Relaxed point defects in SrY2O4 (Pnma)

Each is one defect in a periodic cell, named by the atoms that it adds and removes. Nearby atoms may have rearranged, and its site needn't be the most stable one. Unless it was free, the lattice is the bulk crystal's, which may come from another functional.

Ca in place of one Y atom (CaO48Sr12Y23, charge +1), loosely relaxed in r2SCAN:
84
Lattice="10.0724 0 0 0 10.2278 0 0 0 11.9203" pbc="T T T"
O 1.246 5.977 0.202
O 1.235 2.545 0.274
O 1.227 9.409 0.3
O 4.291 2.558 0.905
O 4.277 5.981 0.905
O 4.303 9.391 0.915
Y 9.241 9.287 1.247
Y 5.865 0.871 1.318
Y 9.248 2.655 1.281
Y 5.803 4.285 1.306
Y 9.297 5.976 1.318
Y 5.802 7.677 1.337
Sr 2.505 4.267 1.744
Sr 2.608 0.876 1.836
Sr 2.489 7.682 1.775
O 7.139 2.607 2.015
O 7.174 5.978 2.065
O 7.188 9.384 2.1
O 9.962 4.31 2.539
O 9.907 7.69 2.57
O 9.62 1.517 3.262
O 4.898 0.838 3.363
O 4.965 4.275 3.392
O 4.925 7.658 3.387
O 2.239 2.624 3.791
O 2.172 9.306 3.766
O 2.15 5.963 3.853
Sr 7.502 4.266 4.115
Sr 7.472 0.735 4.233
Sr 7.541 7.636 4.188
O 9.369 2.353 4.508
Y 0.865 4.268 4.533
Y 4.295 2.564 4.614
Y 4.273 5.963 4.636
Y 0.773 7.691 4.617
Y 4.253 9.347 4.628
Ca 1.058 0.783 4.817
O 9.345 5.924 5.012
O 9.317 9.304 5.066
O 6.383 2.544 5.722
O 6.323 5.947 5.729
O 6.274 9.352 5.74
O 3.73 0.847 6.163
O 3.772 4.252 6.185
O 3.768 7.658 6.193
O 0.663 4.116 6.775
O 0.769 7.639 6.889
O 0.727 0.863 7.034
Y 5.802 0.839 7.272
Y 5.828 4.252 7.268
Y 9.283 5.927 7.257
Y 5.813 7.659 7.27
Y 9.309 9.333 7.291
Y 9.315 2.488 7.434
Sr 2.582 2.548 7.711
Sr 2.554 5.956 7.72
Sr 2.554 9.364 7.775
O 7.945 7.633 8.046
O 7.916 0.813 8.055
O 7.943 4.24 8.073
O 5.155 2.545 8.514
O 5.165 5.953 8.523
O 5.181 9.371 8.535
O 0.169 5.945 9.312
O 0.03 2.55 9.426
O 0.104 9.375 9.398
O 2.886 4.251 9.834
O 2.902 7.685 9.833
O 2.894 0.849 9.86
Sr 7.569 5.972 10.113
Sr 7.565 9.384 10.089
Sr 7.535 2.57 10.164
Y 4.248 2.559 10.573
Y 0.779 4.273 10.61
Y 4.257 5.973 10.572
Y 0.79 7.655 10.571
Y 4.277 9.379 10.59
Y 0.785 0.841 10.656
O 5.808 0.858 10.984
O 5.784 4.269 10.971
O 5.8 7.669 10.988
O 8.792 4.285 11.702
O 8.805 7.721 11.709
O 8.816 0.858 11.822

Ca in place of one Y atom (CaO96Sr24Y47, charge -1), relaxed in r2SCAN:
168
Lattice="-10.0724 -10.2278 0 10.0724 -10.2278 0 -10.0724 0 11.9203" pbc="T T T"
O 1.267 -17.897 0.222
O 1.265 -14.488 0.229
O -8.806 -11.083 0.222
O 1.265 -11.08 0.232
O 1.265 -7.673 0.232
O 1.265 -4.264 0.229
O -5.789 -14.489 0.914
O 4.283 -14.491 0.914
O -5.791 -11.083 0.919
O 4.279 -11.083 0.914
O -5.791 -7.669 0.919
O 4.279 -7.669 0.914
Y -0.774 -17.906 1.315
Y -4.262 -16.195 1.331
Y -0.779 -14.493 1.309
Y -4.26 -12.784 1.331
Y 5.811 -12.786 1.331
Y -0.779 -11.08 1.308
Y -4.28 -9.376 1.334
Y 5.813 -9.377 1.341
Y -0.779 -7.673 1.308
Y -4.26 -5.969 1.331
Y -0.779 -4.26 1.309
Y -0.774 -0.847 1.315
Sr 2.491 -16.201 1.786
Sr -7.582 -12.778 1.786
Sr 2.49 -12.788 1.782
Sr -7.626 -9.376 1.848
Sr 2.489 -9.376 1.775
Sr 2.49 -5.964 1.782
O -2.91 -17.897 2.073
O -2.907 -14.49 2.072
O -2.907 -11.078 2.077
O 7.163 -11.084 2.073
O -2.907 -7.675 2.077
O -2.907 -4.263 2.072
O -10.239 -9.377 2.531
O -0.155 -16.19 2.563
O -0.151 -12.785 2.567
O -0.15 -9.377 2.569
O -0.151 -5.969 2.567
O -0.156 -2.564 2.563
O -5.19 -16.192 3.376
O -5.155 -12.792 3.387
O -5.177 -9.376 3.386
O 4.874 -9.376 3.37
O -5.155 -5.96 3.387
O -5.19 -2.56 3.376
O -7.896 -11.156 3.817
O -7.896 -7.597 3.816
O -7.943 -14.496 3.868
O 2.129 -14.485 3.868
O 2.128 -11.082 3.869
O 2.128 -7.671 3.869
Sr -2.545 -16.195 4.176
Sr -2.547 -12.787 4.172
Sr -12.535 -9.376 4.18
Sr -2.549 -9.376 4.17
Sr -2.547 -5.965 4.172
Sr -2.545 -2.557 4.176
Y -5.81 -17.901 4.634
Y -5.818 -14.488 4.639
Y 0.772 -12.799 4.617
Y -9.306 -12.745 4.61
Y -5.823 -11.085 4.633
Y 4.262 -11.08 4.634
Ca -9.278 -9.377 4.632
Y 0.774 -9.377 4.617
Y -5.823 -7.668 4.633
Y -9.306 -6.008 4.61
Y 0.772 -5.954 4.617
Y -5.818 -4.265 4.639
O -0.758 -14.482 5.033
O -0.754 -11.08 5.032
O -0.754 -7.673 5.032
O -0.758 -4.271 5.033
O -10.877 -11.146 5.053
O -10.878 -7.605 5.053
O -3.786 -17.901 5.721
O -3.772 -14.493 5.723
O -13.858 -11.079 5.721
O -3.76 -11.084 5.725
O -3.76 -7.669 5.725
O -3.772 -4.26 5.723
O -6.305 -16.193 6.191
O -6.296 -12.786 6.196
O -6.292 -9.376 6.193
O 3.76 -9.376 6.187
O -6.296 -5.966 6.195
O -6.305 -2.559 6.191
O -9.318 -16.194 6.876
O -9.306 -12.786 6.88
O 0.755 -12.786 6.875
O 0.753 -9.376 6.873
O -9.306 -5.967 6.88
O -9.326 -9.376 6.961
Y -4.259 -16.198 7.271
Y -10.845 -14.479 7.285
Y -0.772 -14.502 7.285
Y -4.259 -12.785 7.27
Y -10.835 -11.067 7.28
Y -0.776 -11.084 7.288
Y -14.335 -9.376 7.263
Y -4.258 -9.376 7.267
Y -10.835 -7.686 7.28
Y -0.776 -7.669 7.288
Y -4.259 -5.967 7.27
Y -4.259 -2.554 7.271
Sr -7.529 -17.898 7.736
Sr -7.529 -14.484 7.735
Sr -7.534 -11.071 7.731
Sr 2.544 -11.082 7.736
Sr -7.534 -7.682 7.731
Sr -7.529 -4.269 7.735
O -12.206 -12.787 8.045
O -2.127 -12.789 8.039
O -12.214 -9.376 8.04
O -2.127 -9.376 8.04
O -12.206 -5.965 8.045
O -2.127 -5.963 8.039
O -4.896 -17.9 8.532
O -4.889 -14.49 8.533
O -14.968 -11.079 8.532
O -4.88 -11.079 8.535
O -4.881 -7.673 8.535
O -4.889 -4.262 8.533
O -9.921 -17.9 9.334
O -9.923 -14.49 9.336
O 0.151 -11.08 9.334
O -9.923 -4.262 9.336
O -9.943 -11.091 9.359
O -9.944 -7.66 9.359
O -7.167 -16.193 9.828
O -7.166 -12.784 9.832
O -17.24 -9.376 9.821
O -7.167 -9.376 9.834
O -7.166 -5.967 9.832
O -7.167 -2.558 9.828
Sr -12.564 -14.488 10.126
Sr -12.564 -11.081 10.122
Sr -2.49 -11.081 10.132
Sr -12.564 -7.672 10.122
Sr -2.49 -7.672 10.132
Sr -12.563 -4.265 10.126
Y -9.293 -19.604 10.603
Y -9.298 -16.196 10.598
Y -5.812 -14.491 10.578
Y -9.297 -12.787 10.599
Y -15.89 -11.079 10.583
Y -5.811 -11.079 10.578
Y -9.304 -9.376 10.587
Y -15.89 -7.673 10.583
Y -5.811 -7.672 10.578
Y -9.297 -5.965 10.599
Y -5.812 -4.261 10.578
Y -9.298 -2.557 10.598
O -14.358 -12.784 10.992
O -4.284 -12.786 10.994
O -14.362 -9.376 10.995
O -4.284 -9.376 11
O -14.358 -5.969 10.992
O -4.284 -5.966 10.994
O -11.342 -16.188 11.667
O -11.344 -12.785 11.68
O -11.341 -9.377 11.678
O -1.271 -9.376 11.661
O -11.344 -5.968 11.68
O -11.342 -2.565 11.667

Mg in place of one Y atom (MgO48Sr12Y23, charge +1), loosely relaxed in r2SCAN:
84
Lattice="10.0724 0 0 0 10.2278 0 0 0 11.9203" pbc="T T T"
O 1.266 2.573 0.234
O 1.253 5.962 0.231
O 1.261 9.374 0.204
O 4.279 2.568 0.928
O 4.275 5.963 0.927
O 4.269 9.379 0.938
Y 9.298 2.535 1.33
Y 5.806 4.26 1.327
Y 9.299 5.948 1.336
Y 9.295 9.366 1.313
Y 5.798 0.851 1.365
Y 5.792 7.675 1.353
Sr 2.484 0.87 1.834
Sr 2.523 4.25 1.779
Sr 2.475 7.684 1.779
O 7.163 2.552 2.074
O 7.161 5.973 2.086
O 7.168 9.371 2.093
O 9.909 0.844 2.593
O 9.947 7.655 2.554
O 9.793 4.199 2.711
O 4.902 0.849 3.415
O 4.923 4.267 3.414
O 4.868 7.682 3.405
O 2.162 2.545 3.808
O 2.116 5.911 3.891
O 2.109 9.392 3.872
Sr 7.461 4.351 4.12
Sr 7.588 0.789 4.186
Sr 7.526 7.68 4.175
Mg 0.762 0.619 4.327
Y 4.237 2.544 4.637
Y 0.871 4.212 4.632
Y 0.768 7.681 4.618
Y 4.246 5.978 4.65
Y 4.225 9.391 4.66
O 9.318 5.935 5.04
O 9.322 9.319 5.014
O 9.697 1.984 5.376
O 6.443 2.591 5.74
O 6.292 5.977 5.726
O 6.318 9.39 5.741
O 3.742 4.248 6.203
O 3.766 7.675 6.217
O 3.777 0.864 6.259
O 0.557 1.243 6.36
O 0.68 4.262 6.866
O 0.744 7.7 6.872
Y 9.235 9.371 7.231
Y 5.82 0.863 7.292
Y 5.796 4.281 7.285
Y 9.299 6.011 7.274
Y 5.813 7.681 7.277
Y 9.169 2.678 7.471
Sr 2.536 2.59 7.716
Sr 2.528 5.963 7.756
Sr 2.6 9.316 7.789
O 7.961 7.73 8.032
O 7.961 0.863 8.095
O 7.906 4.351 8.125
O 5.187 2.573 8.542
O 5.174 5.983 8.535
O 5.186 9.38 8.549
O 0.29 9.449 9.191
O 0.211 2.543 9.304
O 0.171 5.972 9.323
O 2.916 0.861 9.818
O 2.902 4.271 9.822
O 2.909 7.681 9.824
Sr 7.55 9.388 10.142
Sr 7.52 2.552 10.245
Sr 7.581 5.974 10.155
Y 0.805 0.852 10.622
Y 4.234 2.563 10.585
Y 0.784 4.278 10.617
Y 4.262 5.978 10.585
Y 0.771 7.691 10.57
Y 4.257 9.387 10.616
O 5.783 0.859 11.018
O 5.785 4.267 11.004
O 5.784 7.683 11.013
O 8.82 0.842 11.671
O 8.815 4.256 11.698
O 8.823 7.673 11.663

Mg in place of one Y atom (MgO48Sr12Y23, atomic moments summing to 0.9 μB), relaxed in r2SCAN:
84
Lattice="10.0724 0 0 0 10.2278 0 0 0 11.9203" pbc="T T T"
O 1.258 2.559 0.24
O 1.266 5.964 0.224
O 1.258 9.368 0.238
O 4.278 2.568 0.922
O 4.279 5.966 0.924
O 4.277 9.363 0.924
Y 5.78 0.853 1.35
Y 9.297 2.543 1.332
Y 5.812 4.258 1.337
Y 9.292 5.966 1.303
Y 5.811 7.674 1.339
Y 9.297 9.388 1.333
Sr 2.491 4.255 1.785
Sr 2.49 7.672 1.782
Sr 2.43 0.85 1.928
O 7.162 2.554 2.081
O 7.166 5.967 2.081
O 7.163 9.379 2.082
O 9.932 0.852 2.635
O 9.931 4.265 2.564
O 9.935 7.668 2.564
O 4.846 0.852 3.381
O 4.878 4.255 3.388
O 4.873 7.677 3.387
O 2.109 2.524 3.898
O 2.126 5.965 3.878
O 2.101 9.419 3.912
Sr 7.584 0.858 4.169
Sr 7.518 4.265 4.179
Sr 7.517 7.673 4.178
Mg 0.655 0.829 4.6
Y 4.225 2.548 4.65
Y 0.777 4.204 4.614
Y 4.245 5.966 4.641
Y 0.781 7.719 4.614
Y 4.223 9.386 4.652
O 9.282 2.57 5.009
O 9.311 5.971 5.03
O 9.29 9.374 5.003
O 6.296 2.56 5.728
O 6.294 5.966 5.728
O 6.298 9.372 5.728
O 3.83 0.853 6.234
O 3.77 4.258 6.206
O 3.77 7.671 6.205
O 0.759 0.85 6.759
O 0.755 4.257 6.873
O 0.752 7.672 6.873
Y 5.833 0.851 7.287
Y 9.323 2.536 7.252
Y 5.817 4.261 7.284
Y 9.292 5.965 7.278
Y 5.817 7.672 7.282
Y 9.323 9.399 7.253
Sr 2.533 2.533 7.715
Sr 2.543 5.965 7.743
Sr 2.532 9.398 7.713
O 7.968 0.853 8.03
O 7.952 4.254 8.03
O 7.954 7.679 8.028
O 5.196 5.966 8.546
O 5.216 2.557 8.554
O 5.217 9.374 8.556
O 0.172 2.539 9.321
O 0.156 5.963 9.329
O 0.173 9.388 9.319
O 2.915 0.85 9.816
O 2.91 4.259 9.834
O 2.909 7.671 9.832
Sr 7.59 2.556 10.129
Sr 7.58 5.967 10.127
Sr 7.589 9.378 10.128
Y 0.802 0.851 10.623
Y 4.261 2.552 10.585
Y 0.78 4.256 10.596
Y 4.258 5.965 10.586
Y 0.78 7.675 10.595
Y 4.259 9.376 10.585
O 5.792 0.85 11.008
O 5.793 4.265 11.001
O 5.793 7.667 11.002
O 8.825 0.851 11.687
O 8.811 4.259 11.675
O 8.811 7.674 11.674

Mg in place of one Y atom (MgO96Sr24Y47, charge -1), relaxed in r2SCAN:
168
Lattice="-10.0724 -10.2278 0 10.0724 -10.2278 0 -10.0724 0 11.9203" pbc="T T T"
O 1.262 -17.895 0.249
O 1.266 -14.484 0.232
O -8.811 -11.085 0.249
O 1.265 -11.081 0.23
O 1.265 -7.671 0.23
O 1.267 -4.267 0.232
O -5.794 -14.487 0.922
O 4.28 -14.493 0.922
O -5.798 -11.086 0.929
O 4.279 -11.084 0.916
O -5.796 -7.665 0.929
O 4.279 -7.668 0.916
Y -4.263 -16.193 1.337
Y -0.778 -14.492 1.313
Y -4.269 -12.779 1.343
Y 5.81 -12.787 1.337
Y -0.783 -11.08 1.309
Y -4.297 -9.376 1.346
Y 5.81 -9.376 1.346
Y -0.783 -7.673 1.31
Y -4.268 -5.973 1.342
Y -0.778 -4.261 1.313
Y -0.764 -17.913 1.354
Y -0.764 -0.839 1.353
Sr 2.489 -16.201 1.795
Sr -7.585 -12.777 1.793
Sr 2.487 -12.788 1.784
Sr 2.49 -9.376 1.784
Sr 2.487 -5.964 1.783
Sr -7.654 -9.373 1.94
O -2.91 -17.896 2.08
O -2.91 -14.484 2.083
O -2.91 -11.076 2.082
O 7.163 -11.085 2.081
O -2.909 -7.677 2.082
O -2.909 -4.267 2.083
O -0.142 -16.186 2.567
O -0.151 -12.783 2.569
O -10.214 -9.377 2.635
O -0.15 -9.377 2.57
O -0.151 -5.97 2.57
O -0.14 -2.566 2.568
O -5.195 -16.188 3.381
O -5.196 -12.771 3.391
O -5.183 -9.376 3.402
O 4.86 -9.376 3.372
O -5.189 -5.979 3.393
O -5.193 -2.564 3.382
O -7.946 -14.47 3.875
O 2.127 -14.51 3.875
O 2.124 -11.089 3.877
O -7.966 -11.03 3.915
O -7.955 -7.71 3.901
O 2.124 -7.665 3.877
Sr -2.545 -16.194 4.181
Sr -2.551 -12.781 4.181
Sr -12.545 -9.374 4.181
Sr -2.556 -9.376 4.179
Sr -2.551 -5.97 4.181
Sr -2.545 -2.555 4.181
Y -5.815 -17.898 4.639
Y -5.823 -14.481 4.644
Y 0.769 -12.818 4.621
Y -9.302 -12.695 4.618
Y 4.258 -11.082 4.639
Mg -9.428 -9.399 4.6
Y 0.77 -9.377 4.622
Y -9.303 -6.065 4.616
Y 0.769 -5.938 4.621
Y -5.822 -4.271 4.644
Y -5.848 -11.065 4.662
Y -5.846 -7.685 4.66
O -0.765 -14.496 5.037
O -10.86 -11.081 5.014
O -0.754 -11.084 5.04
O -10.868 -7.665 5.015
O -0.754 -7.668 5.04
O -0.764 -4.255 5.037
O -3.786 -17.897 5.725
O -3.776 -14.489 5.725
O -13.856 -11.083 5.725
O -3.762 -11.086 5.732
O -3.759 -7.666 5.733
O -3.775 -4.262 5.725
O -6.306 -16.19 6.196
O -6.303 -12.782 6.207
O -6.241 -9.375 6.238
O 3.764 -9.376 6.193
O -6.301 -5.97 6.207
O -6.305 -2.561 6.197
O -9.314 -9.377 6.765
O -9.317 -16.189 6.88
O -9.317 -12.778 6.877
O 0.756 -12.792 6.88
O 0.757 -9.376 6.879
O -9.315 -5.976 6.876
Y -10.827 -11.053 7.246
Y -10.826 -7.7 7.244
Y -4.259 -16.197 7.274
Y -10.846 -14.474 7.287
Y -0.773 -14.508 7.286
Y -4.256 -12.784 7.278
Y -0.769 -11.086 7.299
Y -14.333 -9.376 7.265
Y -4.239 -9.375 7.287
Y -0.769 -7.667 7.299
Y -4.256 -5.968 7.278
Y -4.258 -2.554 7.275
Sr -7.528 -17.897 7.745
Sr -7.53 -14.479 7.741
Sr -7.542 -11.054 7.704
Sr 2.545 -11.083 7.745
Sr -7.541 -7.699 7.704
Sr -7.53 -4.274 7.74
O -12.199 -12.775 8.035
O -2.124 -12.792 8.046
O -12.201 -9.376 8.028
O -12.2 -5.977 8.034
O -2.124 -5.96 8.047
O -2.108 -9.376 8.058
O -4.89 -17.902 8.539
O -4.884 -14.493 8.54
O -14.962 -11.078 8.539
O -4.862 -11.084 8.55
O -4.883 -4.259 8.54
O -4.862 -7.668 8.55
O -9.922 -14.49 9.342
O -9.909 -11.069 9.321
O -9.909 -7.682 9.321
O -9.922 -4.262 9.341
O -9.916 -17.903 9.351
O 0.156 -11.076 9.351
O -7.167 -16.196 9.838
O -7.163 -12.787 9.832
O -17.238 -9.375 9.828
O -7.16 -9.375 9.826
O -7.163 -5.964 9.832
O -7.167 -2.555 9.838
Sr -12.563 -14.489 10.131
Sr -12.559 -11.08 10.113
Sr -12.558 -7.673 10.112
Sr -12.562 -4.263 10.131
Sr -2.48 -11.08 10.151
Sr -2.48 -7.672 10.152
Y -9.282 -19.604 10.63
Y -9.299 -16.195 10.611
Y -5.811 -14.493 10.584
Y -9.295 -12.779 10.589
Y -15.887 -11.076 10.593
Y -5.808 -11.081 10.575
Y -9.291 -9.376 10.595
Y -15.887 -7.675 10.593
Y -5.808 -7.67 10.575
Y -9.295 -5.973 10.589
Y -5.811 -4.258 10.584
Y -9.299 -2.557 10.611
O -14.355 -12.781 11.003
O -4.281 -12.79 11.002
O -14.359 -9.376 11.004
O -4.277 -9.376 11.007
O -14.355 -5.97 11.002
O -4.281 -5.961 11.003
O -11.34 -16.192 11.687
O -11.337 -12.78 11.673
O -11.333 -9.376 11.671
O -1.257 -9.376 11.705
O -11.336 -5.972 11.673
O -11.34 -2.56 11.687

K in place of one Sr atom (KO48Sr11Y24, charge +1), loosely relaxed in r2SCAN:
84
Lattice="10.0724 0 0 0 10.2278 0 0 0 11.9203" pbc="T T T"
O 1.798 2.643 0.131
O 1.288 5.982 0.217
O 1.242 9.322 0.17
O 3.261 2.67 0.537
O 4.297 5.996 0.925
O 4.364 9.301 0.899
Y 9.335 5.975 1.295
Y 5.834 7.649 1.303
Y 9.335 9.381 1.305
Y 5.823 0.709 1.395
Y 9.178 2.557 1.389
Y 5.842 4.371 1.37
Sr 2.513 7.774 1.781
K 2.442 0.752 1.936
Sr 2.424 4.438 1.931
O 7.09 2.568 2.031
O 7.176 9.368 2.033
O 7.185 5.925 2.069
O 9.761 0.868 2.641
O 9.95 4.247 2.565
O 9.949 7.675 2.557
O 4.76 4.225 3.28
O 4.933 0.87 3.384
O 4.93 7.67 3.385
O 2.123 5.98 3.938
O 2.119 9.322 4.027
O 2.097 2.589 4.065
Sr 7.547 0.851 4.215
Sr 7.546 4.264 4.231
Sr 7.521 7.676 4.185
Y 0.772 0.846 4.621
Y 0.755 7.664 4.639
Y 4.247 2.55 4.657
Y 0.757 4.257 4.681
Y 4.261 5.975 4.651
Y 4.269 9.368 4.658
O 9.283 5.954 5.048
O 9.29 9.362 5.049
O 9.285 2.578 5.075
O 6.308 2.57 5.706
O 6.314 5.958 5.712
O 6.32 9.363 5.736
O 3.806 0.833 6.195
O 3.804 4.282 6.187
O 3.82 7.658 6.213
O 0.743 0.85 6.875
O 0.75 4.266 6.914
O 0.745 7.662 6.893
Y 5.841 0.839 7.258
Y 9.297 2.551 7.334
Y 5.835 4.271 7.26
Y 9.288 5.97 7.299
Y 5.832 7.667 7.303
Y 9.291 9.371 7.285
Sr 2.533 2.553 7.635
Sr 2.556 5.971 7.716
Sr 2.542 9.37 7.702
O 7.954 0.853 8.071
O 7.952 4.255 8.074
O 7.956 7.669 8.08
O 5.2 2.554 8.467
O 5.263 5.951 8.583
O 5.278 9.386 8.587
O 0.137 5.962 9.342
O 0.15 9.386 9.337
O 0.168 2.545 9.401
O 2.922 0.811 9.719
O 2.916 4.299 9.696
O 2.923 7.668 9.822
Sr 7.574 5.957 10.118
Sr 7.582 9.366 10.117
Sr 7.611 2.55 10.187
Y 4.241 2.553 10.396
Y 0.825 4.309 10.536
Y 0.842 0.791 10.565
Y 4.246 5.961 10.581
Y 0.782 7.669 10.585
Y 4.261 9.369 10.577
O 5.808 7.648 10.981
O 5.721 0.951 11.097
O 5.728 4.174 11.083
O 8.91 0.917 11.71
O 8.892 4.207 11.699
O 8.797 7.658 11.681

K in place of one Sr atom (KO96Sr23Y48, charge -1), relaxed in r2SCAN:
168
Lattice="-10.0724 -10.2278 0 10.0724 -10.2278 0 -10.0724 0 11.9203" pbc="T T T"
O 1.209 -17.836 0.192
O 1.266 -14.491 0.235
O -8.863 -11.143 0.192
O 1.269 -11.081 0.234
O 1.269 -7.669 0.234
O 1.267 -4.26 0.234
O -5.791 -14.483 0.922
O 4.281 -14.495 0.922
O -5.73 -11.142 0.897
O 4.275 -11.081 0.92
O 4.275 -7.67 0.92
O -5.73 -7.609 0.897
Y -0.78 -17.903 1.32
Y -4.265 -16.192 1.334
Y -0.772 -14.496 1.318
Y -4.245 -12.787 1.326
Y 5.807 -12.787 1.335
Y -0.78 -11.079 1.318
Y 5.808 -9.375 1.337
Y -0.78 -7.672 1.318
Y -4.245 -5.964 1.326
Y -0.772 -4.255 1.318
Y -0.78 -0.848 1.319
Y -4.327 -9.375 1.359
Sr 2.491 -16.276 1.783
Sr 2.489 -12.81 1.788
Sr -7.581 -12.702 1.783
K -7.59 -9.376 1.816
Sr 2.488 -9.375 1.786
Sr 2.489 -5.94 1.788
O -2.923 -17.89 2.074
O -2.898 -14.502 2.095
O -2.9 -11.076 2.079
O 7.15 -11.09 2.074
O -2.9 -7.675 2.079
O -2.898 -4.25 2.095
O -0.152 -16.201 2.582
O -0.148 -12.786 2.577
O -10.374 -9.376 2.641
O -0.142 -9.376 2.573
O -0.148 -5.966 2.577
O -0.152 -2.551 2.582
O -5.19 -16.191 3.384
O -5.17 -12.78 3.393
O 4.879 -9.376 3.381
O -5.169 -5.971 3.393
O -5.19 -2.56 3.385
O -5.088 -9.375 3.456
O -7.946 -14.497 3.887
O 2.127 -14.482 3.887
O 2.127 -11.079 3.879
O 2.127 -7.672 3.879
O -7.953 -11.125 3.996
O -7.953 -7.627 3.996
Sr -2.549 -16.195 4.176
Sr -2.551 -12.781 4.177
Sr -12.599 -9.375 4.162
Sr -2.555 -9.375 4.169
Sr -2.551 -5.97 4.177
Sr -2.549 -2.556 4.176
Y -5.815 -17.897 4.643
Y -5.815 -14.483 4.643
Y -9.308 -12.792 4.637
Y 0.77 -12.781 4.627
Y 4.257 -11.081 4.643
Y -9.292 -9.375 4.595
Y 0.769 -9.375 4.623
Y -9.308 -5.959 4.637
Y 0.77 -5.97 4.627
Y -5.815 -4.268 4.643
Y -5.808 -11.078 4.655
Y -5.808 -7.673 4.655
O -0.768 -14.472 5.046
O -0.755 -11.079 5.04
O -0.755 -7.672 5.04
O -0.768 -4.278 5.046
O -10.844 -11.097 5.055
O -10.844 -7.654 5.055
O -3.778 -17.899 5.724
O -3.77 -14.493 5.73
O -13.851 -11.08 5.724
O -3.758 -11.09 5.747
O -3.758 -7.661 5.747
O -3.77 -4.258 5.73
O -6.306 -16.196 6.197
O -6.29 -12.794 6.212
O -6.289 -9.375 6.215
O 3.766 -9.375 6.197
O -6.29 -5.956 6.212
O -6.306 -2.555 6.197
O -9.321 -16.195 6.886
O -9.32 -12.793 6.893
O 0.752 -12.783 6.886
O -9.324 -9.375 6.869
O 0.752 -9.375 6.875
O -9.32 -5.958 6.892
Y -4.264 -16.196 7.279
Y -10.853 -14.488 7.301
Y -0.78 -14.49 7.301
Y -4.259 -12.785 7.286
Y -10.848 -11.079 7.295
Y -0.778 -11.077 7.301
Y -14.333 -9.375 7.274
Y -4.258 -9.375 7.285
Y -10.848 -7.672 7.295
Y -0.778 -7.674 7.301
Y -4.259 -5.965 7.286
Y -4.264 -2.554 7.279
Sr -7.528 -14.491 7.746
Sr -7.53 -11.079 7.727
Sr -7.53 -7.671 7.727
Sr -7.528 -4.26 7.746
Sr -7.533 -17.902 7.754
Sr 2.539 -11.076 7.754
O -12.208 -12.781 8.045
O -12.204 -9.375 8.047
O -12.208 -5.969 8.045
O -2.128 -12.785 8.058
O -2.131 -9.375 8.052
O -2.128 -5.965 8.058
O -4.889 -17.901 8.537
O -4.892 -14.492 8.539
O -14.961 -11.077 8.537
O -4.886 -11.08 8.545
O -4.886 -7.67 8.545
O -4.892 -4.258 8.539
O -9.924 -17.913 9.338
O -9.938 -14.477 9.343
O -9.924 -11.079 9.345
O 0.148 -11.064 9.338
O -9.925 -7.671 9.345
O -9.938 -4.272 9.343
O -7.17 -16.192 9.827
O -7.171 -12.784 9.832
O -17.236 -9.375 9.835
O -7.167 -9.375 9.829
O -7.171 -5.965 9.832
O -7.169 -2.558 9.827
Sr -12.57 -14.488 10.139
Sr -12.567 -11.077 10.141
Sr -2.49 -11.079 10.143
Sr -12.567 -7.674 10.141
Sr -2.49 -7.672 10.143
Sr -12.57 -4.263 10.139
Y -9.276 -19.603 10.646
Y -9.309 -16.199 10.596
Y -5.817 -14.492 10.587
Y -9.298 -12.786 10.605
Y -15.881 -11.081 10.589
Y -5.817 -11.082 10.583
Y -9.294 -9.375 10.601
Y -15.881 -7.67 10.589
Y -5.817 -7.668 10.583
Y -9.298 -5.965 10.605
Y -5.817 -4.258 10.587
Y -9.309 -2.551 10.596
O -14.341 -12.802 10.98
O -4.293 -12.783 10.998
O -14.358 -9.375 11.002
O -4.287 -9.375 11.002
O -4.292 -5.968 10.998
O -14.341 -5.949 10.98
O -11.363 -16.181 11.683
O -11.342 -12.783 11.69
O -11.326 -9.375 11.677
O -1.272 -9.375 11.692
O -11.342 -5.968 11.69
O -11.363 -2.57 11.683
